Relaxed crystal structures

LaAl2Ge2 (I4/mmm), relaxed in r2SCAN:
{"group": "I4/mmm", "cell": {"a": 4.113, "c": 12.186}, "sites": [["La", "2a", 0, 0, 0], ["Al", "4d", 0, 0.5, 0.25], ["Ge", "4e", 0, 0, 0.3781]]}

AcAl2Ge2 (I4/mmm), relaxed in r2SCAN:
{"group": "I4/mmm", "cell": {"a": 4.12, "c": 12.987}, "sites": [["Ac", "2a", 0, 0, 0], ["Al", "4d", 0, 0.5, 0.25], ["Ge", "4e", 0, 0, 0.3702]]}

AcAl2Si2 (I4/mmm), relaxed in r2SCAN:
{"group": "I4/mmm", "cell": {"a": 4.199, "c": 11.765}, "sites": [["Ac", "2a", 0, 0, 0], ["Al", "4d", 0, 0.5, 0.25], ["Si", "4e", 0, 0, 0.3719]]}

AcGa2Si2 (I4/mmm), relaxed in r2SCAN:
{"group": "I4/mmm", "cell": {"a": 4.752, "c": 9.252}, "sites": [["Ac", "2a", 0, 0, 0], ["Ga", "4d", 0, 0.5, 0.25], ["Si", "4e", 0, 0, 0.3674]]}

AcAl2Si2 (P4/nmm), relaxed in r2SCAN:
{"group": "P4/nmm", "origin": 2, "cell": {"a": 4.697, "c": 9.611}, "sites": [["Ac", "2c", 0.25, 0.25, 0.2414], ["Si", "2a", 0.75, 0.25, 0], ["Al", "2c", 0.25, 0.25, 0.8902], ["Al", "2b", 0.75, 0.25, 0.5], ["Si", "2c", 0.25, 0.25, 0.6204]]}

AcAl2Sn2 (I4/mmm), relaxed in r2SCAN:
{"group": "I4/mmm", "cell": {"a": 4.297, "c": 14.456}, "sites": [["Ac", "2a", 0, 0, 0], ["Al", "4d", 0, 0.5, 0.25], ["Sn", "4e", 0, 0, 0.3745]]}

AcAl2Ge2 (P-3m1), relaxed in r2SCAN:
{"group": "P-3m1", "cell": {"a": 4.344, "c": 7.274}, "sites": [["Ac", "1a", 0, 0, 0], ["Al", "2d", "1/3", "2/3", 0.633], ["Ge", "2d", "1/3", "2/3", 0.2814]]}
